Relaxed structures: Pnma ThSe2(100) on F-43m InSb(110)

3 cells of ThSe2(100) on 4 of InSb(110), with [001] along [1-10]; the film is strained by +1.6% and −1.8% in the plane and +0.2% along its normal. The learned potential PET-MAD placed the film on the substrate, for up to three pairs of terminations. DFT then relaxed up to 6 Å on each side of the interface, with the rest of the substrate held and the rest of the film rigid, and the same atoms of each slab alone.

The interface (40 In, 40 Sb, 72 Se and 36 Th atoms), relaxed in r2SCAN+rVV10:
188
Lattice="9.2313 0 0 0 13.055 0 0 0 60.48" pbc="T T F"
Sb 0 5.098 7.509
Sb 4.616 5.098 7.509
Sb 0 11.625 7.509
Sb 4.616 11.625 7.509
In 2.305 3.734 8.326
In 6.92 3.734 8.326
In 2.305 10.262 8.326
In 6.92 10.262 8.326
In 0.006 6.472 10.01
In 4.622 6.472 10.01
In 0.006 13 10.01
In 4.622 13 10.01
Sb 2.314 1.583 10.104
Sb 6.93 1.583 10.104
Sb 2.314 8.11 10.104
Sb 6.93 8.11 10.104
In 2.308 3.264 12.378
In 6.923 3.264 12.378
Sb 0 4.896 12.378
Sb 4.616 4.896 12.378
In 2.308 9.791 12.378
In 6.923 9.791 12.378
Sb 0 11.423 12.378
Sb 4.616 11.423 12.378
In 0 0 14.686
In 4.616 0 14.686
Sb 2.308 1.632 14.686
Sb 6.923 1.632 14.686
In 0 6.528 14.686
In 4.616 6.528 14.686
Sb 2.308 8.159 14.686
Sb 6.923 8.159 14.686
In 2.308 3.264 16.994
In 6.923 3.264 16.994
Sb 0 4.896 16.994
Sb 4.616 4.896 16.994
In 2.308 9.791 16.994
In 6.923 9.791 16.994
Sb 0 11.423 16.994
Sb 4.616 11.423 16.994
In 0 0 19.302
In 4.616 0 19.302
Sb 2.308 1.632 19.302
Sb 6.923 1.632 19.302
In 0 6.528 19.302
In 4.616 6.528 19.302
Sb 2.308 8.159 19.302
Sb 6.923 8.159 19.302
In 2.308 3.264 21.61
In 6.923 3.264 21.61
Sb 0 4.896 21.61
Sb 4.616 4.896 21.61
In 2.308 9.791 21.61
In 6.923 9.791 21.61
Sb 0 11.423 21.61
Sb 4.616 11.423 21.61
In 0 0 23.917
In 4.616 0 23.917
Sb 2.308 1.632 23.917
Sb 6.923 1.632 23.917
In 0 6.528 23.917
In 4.616 6.528 23.917
Sb 2.308 8.159 23.917
Sb 6.923 8.159 23.917
Sb 0.184 11.216 26.016
In 6.896 3.497 26.093
In 6.909 9.973 26.087
Sb 0.096 4.858 26.173
Sb 4.469 4.879 26.242
Sb 4.491 11.385 26.193
In 2.276 3.06 26.379
In 2.392 9.471 26.432
Sb 6.987 1.378 27.912
In 9.215 6.884 28.082
In 4.431 0.231 28.262
In 4.696 6.799 28.298
In 0.129 12.826 28.264
Sb 6.955 8.491 28.404
Sb 2.135 1.697 28.91
Sb 2.277 8.214 29.044
Se 8.086 11.156 29.972
Se 7.737 5.967 30.184
Se 7.806 2.049 30.278
Se 4.639 4.255 30.694
Se 4.882 12.761 30.918
Se 5.08 8.576 31.174
Th 7.966 8.522 31.774
Th 3.503 2.044 32.149
Th 7.811 12.885 32.214
Th 7.796 4.151 32.283
Th 3.582 6.37 32.294
Th 3.575 10.652 32.419
Se 0.732 6.318 32.608
Se 0.738 10.713 32.649
Se 0.691 1.996 32.677
Se 6.108 2.001 33.685
Se 6.192 6.317 33.706
Se 6.226 10.731 33.722
Se 3.115 4.165 34.236
Se 3.068 8.491 34.34
Se 3.108 12.912 34.253
Se 8.62 8.505 34.849
Se 8.656 12.875 35.029
Se 8.663 4.152 35.057
Th 1.186 6.364 35.847
Th 1.228 1.979 35.858
Th 5.834 4.194 35.928
Th 5.834 8.545 35.928
Th 1.171 10.667 35.857
Th 5.834 12.897 35.928
Se 4.024 1.992 36.717
Se 4.024 6.344 36.717
Se 4.024 10.696 36.717
Se 7.752 1.951 37.574
Se 7.752 6.302 37.574
Se 7.752 10.654 37.574
Se 1.565 4.171 38.01
Se 1.565 8.523 38.01
Se 1.565 12.875 38.01
Se 5.293 4.127 38.877
Se 5.293 8.479 38.877
Se 5.293 12.831 38.877
Th 3.482 1.927 39.665
Th 8.098 4.102 39.735
Th 3.482 6.279 39.665
Th 8.098 8.454 39.735
Th 3.482 10.631 39.665
Th 8.098 12.806 39.735
Se 0.678 1.948 40.526
Se 0.678 6.3 40.526
Se 0.678 10.651 40.526
Se 6.183 1.993 41.388
Se 6.183 6.344 41.388
Se 6.183 10.696 41.388
Se 3.138 4.129 41.828
Se 3.138 8.48 41.828
Se 3.138 12.832 41.828
Se 8.638 4.168 42.685
Se 8.638 8.52 42.685
Se 8.638 12.872 42.685
Th 1.218 2.02 43.475
Th 1.218 6.372 43.475
Th 1.218 10.723 43.475
Th 5.834 4.194 43.554
Th 5.834 8.545 43.554
Th 5.834 12.897 43.554
Se 4.024 1.992 44.342
Se 4.024 6.344 44.342
Se 4.024 10.696 44.342
Se 7.752 1.951 45.2
Se 7.752 6.302 45.2
Se 7.752 10.654 45.2
Se 1.565 4.171 45.635
Se 1.565 8.523 45.635
Se 1.565 12.875 45.635
Se 5.293 4.127 46.503
Se 5.293 8.479 46.503
Se 5.293 12.831 46.503
Th 3.482 1.927 47.29
Th 3.482 6.279 47.29
Th 3.482 10.631 47.29
Th 8.098 4.102 47.36
Th 8.098 8.454 47.36
Th 8.098 12.806 47.36
Se 0.665 1.936 48.274
Se 0.665 6.288 48.274
Se 0.665 10.64 48.274
Se 6.278 1.938 48.849
Se 6.278 6.289 48.849
Se 6.278 10.641 48.849
Se 3.147 4.111 49.455
Se 3.147 8.462 49.455
Se 3.147 12.814 49.455
Se 8.592 4.117 50.688
Se 8.592 8.469 50.688
Se 8.592 12.82 50.688
Th 5.731 4.109 50.895
Th 5.731 8.461 50.895
Th 5.731 12.812 50.895
Th 1.573 1.926 51.271
Th 1.573 6.278 51.271
Th 1.573 10.63 51.271
Se 4.814 1.934 52.444
Se 4.814 6.286 52.444
Se 4.814 10.637 52.444
Se 1.845 4.109 53.041
Se 1.845 8.46 53.041
Se 1.845 12.812 53.041

The strained slab of Pnma ThSe2(100) alone (72 Se and 36 Th atoms), relaxed in r2SCAN+rVV10:
108
Lattice="9.2313 0 0 0 13.055 0 0 0 36" pbc="T T F"
Se 7.627 1.969 6.571
Se 7.628 6.321 6.571
Se 7.625 10.673 6.572
Se 4.659 4.146 7.28
Se 4.658 8.497 7.28
Se 4.657 12.849 7.279
Th 7.77 4.144 8.336
Th 7.77 8.496 8.336
Th 7.77 12.848 8.336
Th 3.578 1.969 8.727
Th 3.577 6.321 8.728
Th 3.578 10.673 8.727
Se 0.737 1.966 9.004
Se 0.736 6.318 9.005
Se 0.737 10.669 9.004
Se 6.158 1.976 10.152
Se 6.158 6.329 10.152
Se 6.158 10.68 10.152
Se 3.072 4.144 10.75
Se 3.073 8.496 10.749
Se 3.073 12.847 10.749
Se 8.613 4.138 11.322
Se 8.613 8.49 11.322
Se 8.613 12.841 11.322
Th 1.16 1.963 12.194
Th 1.16 6.315 12.194
Th 1.16 10.666 12.194
Th 5.815 4.17 12.323
Th 5.815 8.522 12.323
Th 5.815 12.874 12.323
Se 4.006 1.969 13.112
Se 4.006 6.321 13.112
Se 4.006 10.672 13.112
Se 7.734 1.927 13.969
Se 7.734 6.279 13.969
Se 7.734 10.631 13.969
Se 1.546 4.148 14.405
Se 1.546 8.5 14.405
Se 1.546 12.851 14.405
Se 5.274 4.104 15.272
Se 5.274 8.456 15.272
Se 5.274 12.807 15.272
Th 3.463 1.904 16.06
Th 8.08 4.079 16.129
Th 3.463 6.256 16.06
Th 8.08 8.431 16.129
Th 3.463 10.607 16.06
Th 8.08 12.783 16.129
Se 0.66 1.925 16.921
Se 0.66 6.276 16.921
Se 0.66 10.628 16.921
Se 6.165 1.969 17.783
Se 6.165 6.321 17.783
Se 6.165 10.673 17.783
Se 3.12 4.105 18.223
Se 3.12 8.457 18.223
Se 3.12 12.809 18.223
Se 8.619 4.145 19.08
Se 8.619 8.497 19.08
Se 8.619 12.848 19.08
Th 1.2 1.997 19.87
Th 5.815 4.17 19.948
Th 1.2 6.348 19.87
Th 5.815 8.522 19.948
Th 1.2 10.7 19.87
Th 5.815 12.874 19.948
Se 4.006 1.969 20.737
Se 4.006 6.321 20.737
Se 4.006 10.672 20.737
Se 7.734 1.927 21.594
Se 7.734 6.279 21.594
Se 7.734 10.631 21.594
Se 1.546 4.148 22.03
Se 1.546 8.5 22.03
Se 1.546 12.851 22.03
Se 5.274 4.104 22.898
Se 5.274 8.456 22.898
Se 5.274 12.807 22.898
Th 3.463 1.904 23.685
Th 3.463 6.256 23.685
Th 3.463 10.607 23.685
Th 8.08 4.079 23.755
Th 8.08 8.431 23.755
Th 8.08 12.783 23.755
Se 0.647 1.913 24.669
Se 0.647 6.265 24.669
Se 0.647 10.616 24.669
Se 6.26 1.914 25.244
Se 6.26 6.266 25.244
Se 6.26 10.618 25.244
Se 3.129 4.087 25.849
Se 3.129 8.439 25.849
Se 3.129 12.791 25.849
Se 8.573 4.093 27.082
Se 8.573 8.445 27.082
Se 8.573 12.797 27.082
Th 5.712 4.086 27.289
Th 5.712 8.437 27.289
Th 5.712 12.789 27.289
Th 1.554 1.903 27.666
Th 1.554 6.255 27.666
Th 1.554 10.606 27.666
Se 4.796 1.911 28.839
Se 4.796 6.262 28.839
Se 4.796 10.614 28.839
Se 1.827 4.085 29.436
Se 1.827 8.437 29.436
Se 1.827 12.789 29.436
